Relaxed crystal structures

KMnF5 (P4/m), relaxed in r2SCAN+U:
{"group": "P4/m", "cell": {"a": 5.346, "c": 3.727}, "sites": [["K", "1d", 0.5, 0.5, 0.5], ["Mn", "1a", 0, 0, 0], ["F", "1b", 0, 0, 0.5], ["F", "4j", 0.27, 0.1966, 0]]}

LiMnF5 (I-4), relaxed in r2SCAN+U:
{"group": "I-4", "cell": {"a": 6.602, "c": 3.726}, "sites": [["Li", "2c", 0, 0.5, 0.25], ["Mn", "2a", 0, 0, 0], ["F", "2b", 0, 0, 0.5], ["F", "8g", 0.0645, 0.2626, 0.9985]]}

CsMnF5 (Immm), relaxed in r2SCAN+U:
{"group": "Immm", "cell": {"a": 7.008, "b": 8.6, "c": 3.813}, "sites": [["Cs", "2d", 0.5, 0, 0.5], ["Mn", "2a", 0, 0, 0], ["F", "2c", 0, 0, 0.5], ["F", "8n", 0.1815, 0.1447, 0]]}

HeMnF3 (I4/mcm), relaxed in r2SCAN+U:
{"group": "I4/mcm", "cell": {"a": 5.502, "c": 7.663}, "sites": [["He", "4a", 0, 0, 0.25], ["Mn", "4d", 0, 0.5, 0], ["F", "4b", 0, 0.5, 0.25], ["F", "8h", 0.2355, 0.7355, 0]]}

HeMn2F6 (C2), relaxed in r2SCAN+U:
{"group": "I2", "cell": {"a": 7.618, "b": 5.483, "c": 5.492, "beta": 90.33}, "sites": [["He", "2a", 0, 0.5, 0], ["Mn", "4c", 0.7499, -0.0005, 0.0002], ["F", "2a", 0, 0.9684, 0], ["F", "2b", 0.5, 0.0365, 0], ["F", "4c", 0.7335, 0.7338, 0.2633], ["F", "4c", 0.7667, 0.2629, 0.734]]}

SrMn2F6 (C2/m), relaxed in r2SCAN+U:
{"group": "C2/m", "cell": {"a": 10.797, "b": 4.085, "c": 7.48, "beta": 120.35}, "sites": [["Sr", "2a", 0, 0, 0], ["Mn", "4i", 0.8247, 0, 0.3954], ["F", "4i", 0.9825, 0, 0.3123], ["F", "4i", 0.649, 0, 0.1028], ["F", "4i", 0.2691, 0, 0.3973]]}

NaMnF5 (C2/m), relaxed in r2SCAN+U:
{"group": "I2/m", "cell": {"a": 6.409, "b": 3.722, "c": 7.91, "beta": 93.06}, "sites": [["Na", "2c", 0.5, 0.5, 0], ["Mn", "2a", 0, 0, 0], ["F", "2b", 0, 0.5, 0], ["F", "4i", 0.7231, 0, 0.025], ["F", "4i", 0.0445, 0, 0.2231]]}

NaMnF5 (Immm), relaxed in HSE06:
{"group": "Immm", "cell": {"a": 3.714, "b": 6.56, "c": 8.052}, "sites": [["Na", "2a", 0, 0, 0], ["Mn", "2c", 0.5, 0.5, 0], ["F", "2d", 0.5, 0, 0.5], ["F", "4h", 0, 0.2724, 0.5], ["F", "4i", 0, 0, 0.281]]}

NaMnF5 (C2/m), relaxed in r2SCAN:
{"group": "I2/m", "cell": {"a": 6.406, "b": 3.719, "c": 7.91, "beta": 92.96}, "sites": [["Na", "2c", 0.5, 0.5, 0], ["Mn", "2a", 0, 0, 0], ["F", "2b", 0, 0.5, 0], ["F", "4i", 0.7233, 0, 0.0249], ["F", "4i", 0.044, 0, 0.2227]]}

NaMnF5 (C2/c), relaxed in r2SCAN+U:
{"group": "C2/c", "cell": {"a": 8.8, "b": 6.405, "c": 7.311, "beta": 114.8}, "sites": [["Na", "4e", 0, 0.5341, 0.25], ["Mn", "4a", 0, 0, 0], ["F", "4e", 0, 0.9336, 0.25], ["F", "8f", -0.0203, 0.275, 0.0276], ["F", "8f", 0.2208, 1.0274, 0.1163]]}

NaMnF5 (P21), relaxed in r2SCAN+U:
{"group": "P2_1", "cell": {"a": 6.83, "b": 4.805, "c": 5.697, "beta": 103.58}, "sites": [["Na", "2a", 0.2587, 0.78, 0.6589], ["Mn", "2a", 0.182, 0.2616, 0.1502], ["F", "2a", 0.0758, -0.0614, 0.9591], ["F", "2a", 0.4117, 0.0888, 0.255], ["F", "2a", 0.2737, 0.5604, 0.3146], ["F", "2a", 0.0862, 0.1266, 0.3959], ["F", "2a", 0.2581, 0.3819, 0.8907]]}
